Relaxed structures: Im-3m W(110) on R-3m PdCoO2(01-12)

10 cells of W(110) on 4 of PdCoO2(01-12), with [3-3-1] along [20-2-1]; the film is strained by +0.0% and −2.1% in the plane and +0.9% along its normal. The learned potential PET-MAD placed the film on the substrate, for up to three pairs of terminations. DFT then relaxed up to 6 Å on each side of the interface, with the rest of the substrate held and the rest of the film rigid, and the same atoms of each slab alone.

The interface (Co20O40Pd20W60), relaxed in r2SCAN+rVV10:
140
Lattice="2.817 6.133 0 -8.4511 6.133 0 0 0 38.4" pbc="T T F"
O -1.408 2.368 7.473
O -7.042 8.501 7.473
O -4.225 8.501 7.473
O -1.408 8.501 7.473
Co -2.816 3.41 8.016
Co 0.001 3.41 8.016
Pd -7.04 6.617 8.044
Pd -4.223 6.617 8.044
Pd -1.406 6.617 8.044
Pd 1.411 6.617 8.044
Co -5.633 9.543 8.016
Co -2.816 9.543 8.016
O -4.224 4.635 8.46
O -1.407 4.635 8.46
O 1.41 4.635 8.46
O -4.224 10.768 8.46
O -2.816 3.045 9.819
O 0.001 3.045 9.819
O -5.633 9.178 9.819
O -2.816 9.178 9.819
Co -4.226 4.186 10.322
Co -1.409 4.186 10.322
Co 1.408 4.186 10.322
Co -4.226 10.319 10.322
Pd 0.001 1.116 10.351
Pd -5.633 7.249 10.351
Pd -2.816 7.249 10.351
Pd 0.001 7.249 10.351
O -5.633 5.323 10.86
O -2.816 5.323 10.86
O 0.001 5.323 10.86
O -5.633 11.457 10.86
O -4.224 3.7 12.155
O -1.407 3.7 12.155
O 1.41 3.7 12.155
O -4.224 9.833 12.155
Pd -1.409 1.773 12.684
Co -5.634 4.839 12.684
Co -2.817 4.839 12.684
Co 0 4.839 12.684
Pd -7.042 7.906 12.684
Pd -4.225 7.906 12.684
Pd -1.408 7.906 12.684
Co -5.634 10.972 12.684
O -7.041 5.981 13.212
O -4.224 5.983 13.211
O -1.41 5.983 13.212
O 1.407 5.982 13.21
O -5.635 4.344 14.505
O -2.816 4.348 14.505
O 0.001 4.358 14.509
O -5.635 10.487 14.509
Pd -2.823 2.415 15.009
Pd 0.003 2.428 15.018
Co -7.042 5.496 15.038
Co -4.227 5.49 15.037
Co -1.41 5.495 15.037
Co 1.411 5.505 15.033
Pd -2.819 8.54 15.017
Pd -5.63 8.554 15.024
O 0.002 0.509 15.527
O -5.63 6.631 15.557
O -2.817 6.626 15.587
O -0.01 6.638 15.561
O -4.249 4.959 16.846
O -1.394 4.982 16.857
O 1.429 5.033 16.882
O -4.237 11.14 16.887
Co 0.003 0.027 17.446
Pd -1.409 3.069 17.36
Co 0.004 6.083 17.448
Pd -4.183 9.2 17.396
Pd -1.391 9.156 17.357
Pd -7.002 9.258 17.406
Co -2.836 6.01 17.478
Co -5.639 6.094 17.451
O -7.026 7.305 17.832
O -1.447 1.147 17.865
O -4.214 7.216 17.922
O -1.485 7.17 18.091
W -3.037 4.05 19.723
W -1.846 1.585 19.769
W 0.024 3.449 19.782
W -6.135 4.597 19.758
W 2.023 5.192 19.776
W -1.129 5.876 19.782
W -4.232 6.426 19.753
W -7.282 7.031 19.771
W -2.178 8.349 19.813
W -5.326 8.96 19.821
W -0.417 1.245 22.002
W -1.541 3.707 22.004
W -4.631 4.313 21.992
W 0.445 5.539 21.997
W -2.662 6.143 22.02
W -5.767 6.75 22.022
W -0.693 7.998 21.994
W -3.792 8.585 22.003
W -6.896 9.201 22.014
W -4.911 11.046 21.997
W -1.954 1.545 24.256
W 0.015 3.383 24.259
W -3.083 3.993 24.262
W -6.185 4.602 24.259
W 1.984 5.223 24.258
W -1.112 5.839 24.258
W -4.21 6.444 24.261
W -7.308 7.057 24.264
W -2.236 8.292 24.252
W -5.338 8.902 24.261
W -0.411 1.235 26.512
W -1.538 3.689 26.512
W -4.637 4.302 26.512
W 0.434 5.529 26.512
W -2.665 6.142 26.512
W -5.764 6.755 26.512
W -0.693 7.982 26.512
W -3.792 8.595 26.512
W -6.89 9.208 26.512
W -4.918 11.048 26.512
W -1.958 1.54 28.756
W 0.014 3.38 28.756
W -3.085 3.993 28.756
W -6.184 4.607 28.756
W 1.986 5.22 28.756
W -1.113 5.833 28.756
W -4.212 6.447 28.756
W -7.311 7.06 28.756
W -2.24 8.286 28.756
W -5.339 8.9 28.756
W -0.403 1.23 30.928
W -1.53 3.683 30.928
W -4.629 4.297 30.928
W 0.442 5.523 30.928
W -2.657 6.137 30.928
W -5.756 6.75 30.928
W -0.685 7.977 30.928
W -3.784 8.59 30.928
W -6.883 9.203 30.928
W -4.911 11.043 30.928

The strained slab of Im-3m W(110) alone (W60), relaxed in r2SCAN+rVV10:
60
Lattice="2.817 6.133 0 -8.4511 6.133 0 0 0 25.6" pbc="T T F"
W -1.962 1.546 7.229
W 0.01 3.386 7.229
W -3.089 3.999 7.229
W -6.188 4.612 7.229
W 1.982 5.225 7.229
W -1.117 5.839 7.229
W -4.216 6.452 7.228
W -7.315 7.065 7.229
W -2.244 8.292 7.229
W -5.343 8.905 7.229
W -0.414 1.239 9.412
W -1.54 3.692 9.412
W -4.639 4.305 9.412
W 0.432 5.532 9.412
W -2.667 6.145 9.412
W -5.766 6.758 9.412
W -0.695 7.985 9.412
W -3.794 8.598 9.412
W -6.893 9.211 9.412
W -4.921 11.052 9.412
W -1.964 1.546 11.678
W 0.008 3.386 11.679
W -3.091 3.999 11.679
W -6.189 4.612 11.679
W 1.98 5.226 11.679
W -1.119 5.839 11.679
W -4.217 6.452 11.678
W -7.316 7.065 11.679
W -2.246 8.292 11.679
W -5.344 8.905 11.678
W -0.415 1.239 13.929
W -1.542 3.693 13.929
W -4.641 4.306 13.929
W 0.43 5.533 13.929
W -2.669 6.146 13.929
W -5.768 6.759 13.929
W -0.697 7.986 13.929
W -3.796 8.599 13.929
W -6.894 9.212 13.929
W -4.922 11.052 13.929
W -1.962 1.544 16.173
W 0.01 3.384 16.173
W -3.089 3.997 16.173
W -6.188 4.611 16.173
W 1.982 5.224 16.173
W -1.117 5.837 16.173
W -4.216 6.451 16.173
W -7.315 7.064 16.173
W -2.244 8.29 16.173
W -5.343 8.904 16.173
W -0.407 1.234 18.345
W -1.534 3.688 18.345
W -4.633 4.301 18.345
W 0.438 5.527 18.345
W -2.661 6.141 18.345
W -5.76 6.754 18.345
W -0.689 7.981 18.345
W -3.788 8.594 18.345
W -6.887 9.207 18.345
W -4.915 11.047 18.345
